Relaxed structures from a DFT study of these cases:
- an O vacancy with 2 N in place of 2 O beside it near the interface of amorphous HfO2 on amorphous InGa3Zn2O8
- an O vacancy near the interface of amorphous HfO2 on amorphous InGa3Zn2O8

They can include metastable forms and reference structures, such as a clean host or a free molecule. Learned potentials proposed many of the starting structures, and made any amorphous part.

A periodic cell (Ga30Hf40In10N2O157Zn20, charge -2), relaxed in r2SCAN:
259
Lattice="11 0 0 0 11 0 0 0 25.96" pbc="T T T"
O 6.233 8.423 0.025
Ga 0.841 4.837 0.175
O 0.623 1.331 0.392
Ga 1.787 9.361 0.56
O 4.486 5.743 0.745
O 4.271 10.986 0.665
O 0.473 8.086 0.829
O 10.248 5.827 0.93
O 3.416 8.457 0.921
Zn 4.77 1.883 0.998
In 9.734 2.442 1.099
O 7.691 9.978 1.302
Zn 7.281 0.863 1.698
O 1.806 5.519 1.651
O 7.155 5.853 1.702
Zn 7.063 7.977 1.781
In 9.778 9.814 1.815
O 1.032 10.373 1.943
Ga 1.392 1.296 2.148
O 6.231 2.606 2.129
Zn 5.718 4.558 2.135
Ga 4.493 9.77 2.096
O 3.149 2.027 2.175
Ga 0.484 6.776 2.253
O 9.004 7.785 2.321
O 0.578 3.045 2.373
O 9.336 0.862 2.47
Ga 8.865 5.613 2.535
In 3.446 6.767 2.476
O 8.883 3.725 2.553
Zn 2.609 3.844 2.683
O 5.221 8.076 2.855
O 5.754 0.056 2.975
O 1.682 7.857 3.143
O 4.211 4.897 3.36
O 10.566 5.804 3.543
O 3.326 10.16 3.472
Zn 7.571 2.826 3.648
Zn 4.029 0.998 3.72
Ga 1.483 9.663 3.738
Ga 0.14 4.077 3.885
O 10.297 9.646 3.962
O 1.164 0.767 4.067
O 8.146 6.068 4.275
In 10.075 0.793 4.525
O 1.874 4.292 4.532
In 9.056 7.955 4.488
Ga 6.742 10.669 4.462
Ga 5.456 7.886 4.714
O 7.103 8.901 4.658
O 3.457 6.903 4.847
O 7.998 1.016 4.911
O 10.231 2.967 5.026
O 6.514 3.63 4.984
Ga 3.437 5.058 5.152
O 3.64 1.992 5.252
Ga 7.211 5.189 5.56
O 1.609 9.313 5.585
O 5.895 6.448 5.728
O 5.855 0.251 5.952
In 1.879 1.26 6.052
Zn 5.033 2.935 6.133
Ga 2.755 8.023 6.12
O 4.566 8.694 6.3
O 9.75 7.908 6.431
O 10.827 0.335 6.552
Zn 0.022 9.322 6.715
Ga 7.455 1.126 6.791
Ga 10.414 3.421 6.808
O 4.026 4.549 6.815
Ga 4.736 10.373 7.085
O 8.009 5.13 7.228
O 10.601 5.188 7.178
O 1.025 2.667 7.348
O 3.035 0.021 7.387
Zn 5.663 7.236 7.433
O 9.078 2.297 7.515
O 6.282 2.372 7.476
Ga 9.15 6.59 7.584
O 2.046 7.435 7.698
O 8.35 10.709 7.686
Ga 9.904 0.655 8.222
O 7.437 7.625 8.19
Zn 0.948 5.865 8.273
O 0.437 9.83 8.645
O 5.79 10.343 8.56
In 7.685 3.568 8.754
Ga 4.189 4.678 8.761
Ga 7.484 9.408 8.816
O 4.538 6.689 8.882
Ga 2.221 10.37 8.922
Zn 5.473 1.514 9.095
Zn 1.726 2.698 9.07
O 3.752 2.867 9.089
O 10.265 6.91 9.147
O 5.999 4.656 9.409
Ga 2.855 7.398 9.448
O 2.371 5.464 9.593
O 3.471 9.19 9.574
O 7.302 1.727 9.699
O 1.984 0.802 10.002
O 9.967 1.005 10.048
Ga 10.751 8.707 9.99
O 8.982 9.297 10.069
O 9.087 4.153 10.207
In 6.36 6.599 10.179
O 6.468 8.829 10.452
Ga 9.618 5.854 10.595
O 1.349 7.854 10.597
Ga 4.909 9.883 10.641
O 4.881 0.709 10.726
O 1.165 3.159 10.836
Ga 8.28 1.019 11.014
O 8.21 6.837 11.139
Zn 0.512 0.516 11.181
In 3.404 2.057 11.16
Ga 1.914 4.825 11.491
O 3.635 4.07 11.649
O 10.975 5.338 11.719
Ga 7.987 8.803 11.652
O 5.135 6.613 11.84
O 0.116 9.643 11.842
In 10.186 3.155 11.97
O 7.872 10.651 12.212
Zn 7.004 3.572 12.295
O 4.559 9.38 12.362
N 8.258 2.207 12.493
Ga 5.061 4.902 12.531
Ga 1.156 8.09 12.497
O 2.078 6.37 12.805
O 2.969 1.04 12.942
O 0.104 1.348 12.921
Zn 5.672 7.981 13.151
O 7.577 8.21 13.332
O 1.365 3.833 13.377
Zn 10.343 10.433 13.431
O 10.607 7.474 13.453
Zn 3.476 10.227 13.594
O 9.697 4.22 13.834
Hf 0.21 5.557 13.867
Hf 7.509 0.887 14.046
O 2.169 8.647 14.028
Hf 1.725 2.071 14.059
N 4.391 5.245 14.278
Zn 8.954 7.592 14.496
Hf 3.226 6.835 14.63
O 5.811 2.028 14.7
O 8.915 10.672 14.752
O 4.914 8.003 14.955
O 0.406 10.542 15.092
Hf 5.285 3.898 15.349
O 1.636 5.7 15.343
O 6.13 10.589 15.286
O 8.616 2.122 15.358
O 3.317 2.647 15.527
O 3.217 10.679 15.481
O 7.097 4.862 15.707
O 10.024 5.941 15.654
O 0.722 1.945 15.81
Hf 8.985 4.123 15.779
Hf 10.032 0.79 16.094
Hf 4.704 0.853 16.102
O 7.983 7.87 16.13
Hf 1.621 9.375 16.106
Hf 6.175 8.809 16.372
O 2.762 7.618 16.605
O 0.017 8.063 16.759
O 10.954 4.005 16.988
Hf 0.649 6.139 17.047
Hf 1.907 2.941 17.184
O 5.176 4.088 17.321
O 10.04 10.341 17.525
O 6.002 1.228 17.623
O 5.518 7.178 17.598
Hf 9.134 8.442 17.742
O 8.443 4.25 17.766
O 4.908 9.744 17.818
O 3.512 1.764 17.882
O 9.587 1.788 17.887
Hf 6.802 5.545 17.881
O 7.463 9.617 17.932
O 2.149 10.035 17.886
O 2.156 4.796 18.011
Hf 3.702 8.049 18.404
O 1.095 1.786 18.636
O 8.224 6.799 18.707
Hf 5.249 2.758 18.892
Hf 10.091 3.603 18.872
O 10.758 5.718 18.9
O 1.69 7.489 19.025
Hf 6.425 10.895 19.196
Hf 2.681 0.432 19.302
Hf 10.072 0.377 19.261
O 6.202 4.634 19.589
O 10.135 8.385 19.558
O 3.87 6.375 19.651
O 6.929 2.03 19.83
Hf 1.798 5.597 19.911
O 4.634 0.9 19.996
O 3.3 9.385 20.086
O 8.357 10.768 20.113
O 0.782 10.735 20.172
O 0.757 3.882 20.341
O 8.927 4.485 20.318
Hf 9.459 6.476 20.449
O 9.888 2.04 20.452
O 4.14 3.42 20.47
Hf 0.966 8.731 20.503
O 6.13 9.716 20.906
O 2.376 1.523 21.154
Hf 7.556 3.304 21.243
Hf 4.727 5.307 21.223
O 0.4 6.758 21.279
O 8.051 7.669 21.338
Hf 0.583 2.254 21.497
O 2.66 5.595 21.755
Hf 8.084 9.616 21.803
Hf 4.372 9.036 21.865
O 10.242 9.457 21.931
Hf 4.188 1.988 22.036
O 5.271 7.172 22.02
O 6.616 4.911 22.075
O 2.273 8.432 22.148
O 6.197 2.147 22.507
O 9.123 5.742 22.539
O 4.254 10.946 22.542
O 8.671 2.798 22.89
O 4.211 3.963 22.934
Hf 7.22 6.691 22.98
O 0.489 3.438 23.111
Hf 1.618 6.758 23.077
O 0.415 0.916 23.232
O 7.107 8.744 23.464
O 8.648 10.752 23.483
Hf 10.64 10.14 23.733
Hf 9.678 4.308 23.808
O 3.163 1.691 24.027
O 0.318 8.198 23.967
O 4.235 8.904 24.026
Hf 7.093 2.22 24.389
O 3.073 6.35 24.421
O 0.283 5.776 24.499
O 5.764 5.971 24.488
Hf 3.92 10.838 24.571
O 6.066 0.323 24.703
Hf 1.263 2.147 24.668
Hf 4.124 4.483 24.817
O 8.379 6.744 24.792
O 8.026 3.974 24.998
O 1.908 10.3 24.961
Hf 7.478 9.95 25.137
O 5.419 3.009 25.408
Hf 10.166 7.348 25.387
Hf 4.602 7.45 25.38
O 10.657 3.477 25.506
O 2.31 3.803 25.477
O 9.59 9.43 25.496
Zn 7.203 5.494 25.805
O 8.211 1.323 25.872

A periodic cell (Ga30Hf40In10N2O157Zn20), relaxed in r2SCAN:
259
Lattice="11 0 0 0 11 0 0 0 25.96" pbc="T T T"
O 6.315 8.351 0.001
Ga 0.835 4.854 0.185
O 0.593 1.297 0.34
Ga 1.802 9.315 0.536
O 4.513 5.725 0.695
O 4.286 10.968 0.659
O 0.587 7.957 0.765
O 3.455 8.435 0.888
Zn 4.75 1.874 0.98
O 10.225 5.812 0.951
In 9.71 2.412 1.075
O 7.645 9.957 1.343
Zn 7.24 0.839 1.728
O 1.803 5.479 1.673
O 7.157 5.836 1.711
Zn 7.062 7.947 1.8
In 9.741 9.82 1.847
O 0.987 10.312 1.907
Ga 1.359 1.241 2.106
O 3.116 1.985 2.145
O 6.202 2.579 2.138
Zn 5.718 4.535 2.122
Ga 4.488 9.738 2.084
Ga 0.476 6.742 2.265
O 9.028 7.776 2.308
O 0.55 2.979 2.355
In 3.438 6.748 2.419
O 9.309 0.851 2.485
O 8.877 3.685 2.55
Ga 8.873 5.566 2.517
Zn 2.584 3.8 2.65
O 5.205 8.04 2.844
O 5.731 0.016 3.003
O 1.674 7.825 3.141
O 4.194 4.885 3.323
O 3.297 10.114 3.44
O 10.559 5.76 3.549
Zn 7.578 2.769 3.631
Zn 4.003 0.956 3.664
Ga 1.466 9.616 3.729
Ga 0.117 4.019 3.857
O 1.135 0.69 4.042
O 10.281 9.607 3.991
O 8.157 6.019 4.274
In 10.054 0.763 4.526
O 1.854 4.237 4.495
In 9.048 7.909 4.482
Ga 6.711 10.601 4.486
Ga 5.416 7.832 4.696
O 7.078 8.831 4.668
O 7.973 0.95 4.922
O 3.413 6.89 4.874
O 10.208 2.925 5.019
O 6.541 3.528 5.008
Ga 3.399 5.04 5.088
O 3.638 1.838 5.258
Ga 7.19 5.126 5.508
O 5.823 6.327 5.628
O 1.62 9.292 5.606
O 5.85 0.174 6.007
In 1.891 1.058 6.02
Zn 5.024 2.821 6.075
Ga 2.769 8.003 6.186
O 4.602 8.622 6.349
O 9.727 7.839 6.444
O 10.79 0.256 6.557
O 3.933 4.384 6.719
Zn -0.001 9.256 6.702
Ga 7.409 1.083 6.775
Ga 10.482 3.353 6.79
O 1.095 2.575 7.249
O 10.493 5.116 7.242
Ga 4.754 10.291 7.159
O 7.843 5.165 7.266
Zn 5.691 7.088 7.354
O 3.035 10.894 7.449
O 6.262 2.349 7.506
O 9.086 2.264 7.503
Ga 9.055 6.581 7.616
O 8.276 10.672 7.704
O 2.138 7.456 7.818
Zn 0.863 6.039 8.135
Ga 9.851 0.58 8.182
O 7.364 7.604 8.204
In 7.731 3.549 8.645
Ga 3.848 4.56 8.58
O 0.415 9.708 8.648
O 4.584 6.313 8.698
O 5.775 10.361 8.673
Ga 7.436 9.364 8.848
Ga 2.221 10.108 8.936
Zn 1.757 2.301 8.957
Zn 5.423 1.489 9.146
O 3.737 2.795 9.154
O 10.188 6.868 9.181
O 2.221 5.321 9.441
O 3.562 9.047 9.618
Ga 3.005 7.219 9.739
O 7.231 1.819 9.801
O 2.035 0.579 10.011
O 9.856 0.844 9.996
O 6.198 4.449 9.988
Ga 10.739 8.649 10.038
O 8.921 9.163 10.076
In 6.159 6.536 10.227
O 9.032 4.07 10.287
O 6.38 8.724 10.542
O 0.906 2.825 10.618
Ga 9.529 5.804 10.61
O 1.369 7.822 10.677
Ga 4.87 9.856 10.729
O 4.874 0.706 10.851
Ga 8.255 0.946 11.019
Ga 1.528 4.467 11.044
Zn 0.46 0.533 11.111
O 4.265 6.745 11.188
O 8.054 6.707 11.161
In 3.282 1.92 11.281
Zn 6.967 3.385 11.322
O 0.016 5.374 11.627
Ga 7.963 8.631 11.637
O 3.241 4.001 11.665
O 0.018 9.609 11.835
In 9.929 3.153 12.157
O 7.931 10.55 12.206
N 7.917 2.24 12.464
Ga 3.776 5.543 12.475
O 4.541 9.468 12.511
Ga 1.086 8.155 12.566
O 10.693 1.232 12.752
O 2.562 0.951 12.959
O 2.14 6.479 12.983
Zn 9.825 10.453 13.146
O 0.995 3.652 13.268
O 10.566 7.409 13.412
O 7.63 8.134 13.387
Zn 5.82 8.527 13.517
O 9.464 4.51 13.729
Zn 3.365 10.318 13.719
Hf 0.28 5.535 13.842
Hf 7.228 0.974 14.074
Hf 1.21 1.861 14.158
N 4.512 5.54 14.154
O 2.037 8.765 14.166
O 5.444 2.149 14.404
Zn 8.92 7.357 14.622
O 8.751 10.736 14.74
Hf 3.199 7.066 14.829
Hf 5.575 4.088 15.026
O 4.853 8.24 15.125
O 0.483 0.107 15.235
O 10.59 2.486 15.318
O 5.974 10.768 15.306
O 8.062 2.176 15.433
O 1.7 5.703 15.376
O 2.567 2.427 15.573
O 7.2 5.014 15.64
O 10.127 5.928 15.642
O 3.23 10.736 15.632
Hf 9.185 4.008 15.731
Hf 9.701 0.885 16.096
Hf 4.521 1.216 16.093
Hf 1.482 9.644 16.227
O 7.886 7.832 16.276
Hf 6.144 9.032 16.567
O 4.814 3.525 16.708
O 2.621 7.749 16.703
O 10.956 8.165 16.687
O 0.125 4.09 17.073
Hf 0.718 6.274 17.058
Hf 1.953 3.153 17.336
O 10.233 10.462 17.516
O 5.898 1.232 17.605
O 8.623 4.488 17.611
Hf 7.062 5.904 17.619
O 5.457 7.294 17.559
Hf 9.2 8.61 17.768
O 9.419 1.9 17.895
O 7.583 9.897 17.857
O 3.452 1.854 17.985
O 2.164 10.117 17.988
O 2.284 5.007 18.082
O 4.997 9.748 18.126
Hf 3.668 8.148 18.495
O 0.971 1.855 18.571
Hf 5.296 2.906 18.733
O 8.295 7.002 18.741
Hf 10.083 3.704 18.857
O 6.098 4.756 18.867
O 10.782 5.844 18.888
O 1.659 7.624 19.09
Hf 6.427 0.035 19.277
Hf 10.09 0.514 19.254
Hf 2.683 0.529 19.392
O 10.157 8.553 19.568
O 6.936 2.154 19.775
O 3.849 6.547 19.773
Hf 1.759 5.733 19.96
O 4.653 0.994 20.055
O 8.826 4.586 20.18
O 3.241 9.509 20.176
O 8.393 10.873 20.167
O 0.732 3.976 20.303
O 0.77 10.905 20.255
O 4.326 3.543 20.423
Hf 9.479 6.533 20.447
O 9.827 2.179 20.481
Hf 0.959 8.872 20.59
O 6.171 9.809 20.989
O 2.389 1.746 21.131
Hf 7.68 3.275 21.268
Hf 4.653 5.393 21.291
O 0.386 6.859 21.309
O 8.093 7.729 21.334
Hf 0.552 2.363 21.529
O 6.624 4.95 21.81
O 2.609 5.608 21.8
Hf 8.136 9.671 21.838
Hf 4.383 9.101 21.894
Hf 4.247 2.058 21.99
O 10.293 9.528 21.978
O 5.308 7.232 22.071
O 2.282 8.476 22.212
O 9.113 5.676 22.422
O 4.21 0.015 22.535
O 6.253 2.183 22.495
O 4.232 4.007 22.92
Hf 7.25 6.684 22.917
O 8.697 2.839 22.97
O 0.454 3.519 23.132
Hf 1.599 6.806 23.123
O 0.441 0.961 23.213
O 7.267 8.696 23.524
O 8.678 10.795 23.535
Hf 10.673 10.194 23.795
Hf 9.614 4.423 23.915
O 0.263 8.217 23.983
O 4.301 8.96 24.027
O 3.157 1.745 24.052
Hf 7.107 2.188 24.404
O 5.804 5.945 24.431
O 3.098 6.378 24.408
O 0.287 5.808 24.53
Hf 3.901 10.892 24.569
O 6.057 0.311 24.675
Hf 1.248 2.205 24.656
O 8.495 6.465 24.694
Hf 4.125 4.476 24.832
O 1.904 10.27 24.942
O 8.013 3.893 25.116
Hf 7.484 9.972 25.175
Hf 4.651 7.456 25.326
O 5.409 2.99 25.4
Hf 10.146 7.368 25.422
O 10.656 3.492 25.526
O 2.308 3.837 25.486
O 9.589 9.418 25.562
Zn 7.162 5.465 25.81
O 8.19 1.24 25.893

A periodic cell (Ga30Hf40In10N2O157Zn20, charge +1, net moment 1 μB), relaxed in r2SCAN:
259
Lattice="11 0 0 0 11 0 0 0 25.96" pbc="T T T"
O 6.311 8.373 -0.002
Ga 0.897 4.812 0.204
O 0.671 1.315 0.359
Ga 1.833 9.338 0.543
O 4.54 5.721 0.737
O 4.279 10.975 0.658
O 10.315 5.811 0.945
O 0.499 8.084 0.864
O 3.468 8.44 0.902
Zn 4.795 1.866 0.99
In 9.753 2.436 1.078
O 7.729 9.934 1.315
Zn 7.317 0.827 1.713
O 1.864 5.502 1.678
O 7.192 5.841 1.716
Zn 7.084 7.953 1.78
In 9.826 9.763 1.799
O 1.101 10.362 1.929
Ga 1.443 1.288 2.103
O 6.236 2.615 2.143
Zn 5.721 4.56 2.071
Ga 4.512 9.771 2.098
O 3.193 2.027 2.189
O 0.624 3.039 2.347
Ga 0.537 6.762 2.274
O 9.018 7.736 2.341
O 9.38 0.832 2.413
In 3.499 6.76 2.449
Ga 8.901 5.604 2.549
O 8.918 3.711 2.559
Zn 2.669 3.838 2.708
O 5.248 8.072 2.866
O 5.786 0.053 2.958
O 1.751 7.84 3.155
O 4.267 4.912 3.393
O 3.381 10.161 3.511
Zn 7.546 2.878 3.629
O 10.605 5.799 3.559
Zn 4.08 1.02 3.723
Ga 1.536 9.649 3.716
Ga 0.189 4.069 3.849
O 10.323 9.616 3.945
O 1.188 0.758 4.023
O 8.19 6.018 4.327
In 10.086 0.799 4.421
In 9.044 7.946 4.48
Ga 6.743 10.653 4.458
O 1.913 4.286 4.565
Ga 5.449 7.873 4.728
O 7.095 8.894 4.716
O 8.005 1.015 4.843
O 3.502 6.926 4.904
O 10.281 2.975 5.006
O 6.634 3.537 5.159
Ga 3.474 5.076 5.164
O 3.678 1.988 5.288
Ga 7.228 5.183 5.608
O 1.635 9.314 5.586
O 5.915 6.446 5.758
O 5.838 0.307 5.931
In 1.881 1.23 5.97
Zn 5.036 2.939 6.215
Ga 2.782 8.046 6.157
O 10.81 0.29 6.413
O 9.711 7.905 6.445
O 4.589 8.718 6.373
Zn 0.02 9.284 6.646
Ga 7.429 1.259 6.66
Ga 10.449 3.462 6.765
O 4.065 4.586 6.863
Ga 4.693 10.446 7.059
O 0.987 2.584 7.309
O 2.982 0.034 7.412
O 9.037 2.384 7.428
O 7.917 5.221 7.359
O 10.534 5.178 7.364
Zn 5.617 7.229 7.45
O 6.312 2.383 7.612
Ga 9.093 6.662 7.645
O 8.239 10.838 7.643
O 2.082 7.464 7.763
Ga 9.91 0.685 7.966
O 7.365 7.699 8.241
Zn 0.945 5.951 8.282
O 0.35 9.822 8.596
O 5.704 10.477 8.594
Ga 7.319 9.492 8.711
Zn 2.028 2.648 8.831
In 7.754 3.595 8.773
Ga 4.265 4.703 8.796
Ga 2.127 10.355 8.937
O 4.576 6.655 8.982
Zn 5.438 1.503 9.141
O 3.903 2.898 9.086
O 10.174 7.054 9.213
Ga 2.822 7.439 9.545
O 3.437 9.221 9.626
O 9.915 1.127 9.732
O 6.042 4.573 9.718
O 2.362 5.54 9.674
O 1.884 0.828 9.938
Ga 10.632 8.839 10.008
O 8.727 9.678 10.013
O 7.239 1.976 10.126
In 6.36 6.642 10.271
O 8.935 4.239 10.444
O 6.339 8.874 10.524
Ga 8.364 0.591 10.558
O 1.441 3.174 10.634
Ga 9.597 5.94 10.677
O 1.298 8.033 10.688
O 4.798 0.776 10.826
Ga 4.803 9.933 10.752
Zn 0.342 1.545 10.94
O 8.23 7.037 11.134
In 3.168 1.923 11.326
Zn 5.99 3.175 11.384
Ga 1.675 4.824 11.392
O 4.109 3.737 11.731
O 0.042 5.645 11.709
Ga 7.919 8.909 11.651
O 10.537 9.47 11.851
O 5.306 6.566 12.04
O 7.82 10.939 12.182
In 8.79 3.174 12.344
O 10.287 1.601 12.547
Ga 0.812 8.222 12.504
O 4.505 9.549 12.514
Ga 4.221 5.271 12.674
O 2.484 6.062 12.671
O 2.234 0.888 12.873
N 6.833 2.808 13.08
Zn 9.788 10.743 13.125
O 1.165 3.734 13.215
Zn 5.643 8.133 13.206
O 7.548 8.415 13.353
O 10.582 7.368 13.605
Zn 3.131 10.274 13.574
O 9.375 4.506 13.759
Hf 0.154 5.427 13.852
O 2 8.557 13.9
Hf 6.932 0.895 14.122
Hf 1.046 1.963 14.118
Zn 8.868 7.548 14.463
N 4.446 5.184 14.554
O 8.585 10.795 14.661
Hf 3.105 6.99 14.755
O 5.139 1.811 14.938
O 4.911 7.848 14.979
O 0.282 0.032 15.054
Hf 5.899 3.718 15.086
O 10.375 2.446 15.21
O 1.647 5.673 15.284
O 5.939 10.458 15.298
O 7.833 2.159 15.492
O 2.985 10.506 15.49
O 2.238 2.434 15.608
O 7.295 5.036 15.623
O 10.146 5.765 15.721
Hf 9.126 4.006 15.848
Hf 9.55 0.84 16.05
O 7.983 7.837 16.128
Hf 1.256 9.606 16.251
Hf 4.494 0.522 16.376
Hf 6.167 8.734 16.42
O 2.556 7.733 16.588
O 10.909 8.034 16.718
O 5.498 3.841 17.064
O 0.073 3.914 17.128
Hf 0.708 6.167 17.052
Hf 1.904 3.037 17.417
O 10.176 10.346 17.403
O 5.455 7.165 17.588
O 4.757 9.723 17.649
O 5.993 1.096 17.691
O 8.474 4.262 17.735
Hf 6.826 5.555 17.76
Hf 9.109 8.433 17.776
O 3.525 1.784 17.928
O 9.432 1.787 17.886
O 7.441 9.639 17.922
O 2.051 10.109 17.94
O 2.28 4.949 18.008
Hf 3.615 8.07 18.405
O 0.999 1.648 18.595
O 8.227 6.8 18.673
Hf 5.34 2.77 18.816
Hf 10.054 3.585 18.914
O 10.766 5.726 18.882
O 1.647 7.534 19.025
Hf 10.198 0.396 19.184
Hf 6.556 10.98 19.316
Hf 2.716 0.423 19.414
O 6.096 4.723 19.421
O 10.13 8.421 19.555
O 3.838 6.471 19.695
O 6.995 2.062 19.828
Hf 1.789 5.636 19.938
O 4.697 0.896 20.031
O 3.354 9.419 20.054
O 8.483 10.774 20.121
O 0.819 3.832 20.224
O 8.886 4.487 20.283
O 0.814 10.747 20.27
O 9.906 2.037 20.448
O 4.214 3.403 20.422
Hf 9.464 6.456 20.433
Hf 0.933 8.737 20.569
O 6.213 9.736 20.955
O 2.401 1.583 21.135
Hf 4.761 5.298 21.156
Hf 7.64 3.247 21.324
O 0.407 6.74 21.284
O 8.082 7.655 21.316
Hf 0.586 2.264 21.523
O 2.674 5.545 21.75
Hf 8.177 9.596 21.825
Hf 4.42 9.011 21.861
Hf 4.249 1.989 22.012
O 6.652 4.881 21.984
O 5.328 7.152 22.016
O 10.318 9.392 21.978
O 2.329 8.389 22.116
O 6.256 2.112 22.512
O 9.145 5.681 22.469
O 4.247 10.931 22.515
O 4.273 3.951 22.896
Hf 7.262 6.653 22.949
O 8.729 2.787 22.954
O 0.493 3.466 23.097
Hf 1.669 6.724 23.088
O 0.463 0.913 23.218
O 7.242 8.684 23.49
O 8.723 10.737 23.494
Hf 10.723 10.125 23.773
Hf 9.68 4.364 23.877
O 3.2 1.691 24.013
O 0.401 8.175 23.999
O 4.304 8.893 24.006
Hf 7.126 2.178 24.419
O 3.137 6.332 24.406
O 0.343 5.757 24.509
O 5.826 5.937 24.472
Hf 1.299 2.166 24.65
Hf 3.947 10.832 24.55
O 6.091 0.282 24.689
O 8.509 6.553 24.735
Hf 4.174 4.457 24.782
O 1.931 10.264 24.932
O 8.059 3.906 25.074
Hf 7.529 9.937 25.146
O 5.449 2.978 25.404
Hf 10.226 7.319 25.396
Hf 4.664 7.433 25.358
O 10.704 3.47 25.513
O 2.359 3.803 25.468
O 9.633 9.386 25.499
Zn 7.236 5.465 25.818
O 8.229 1.255 25.884
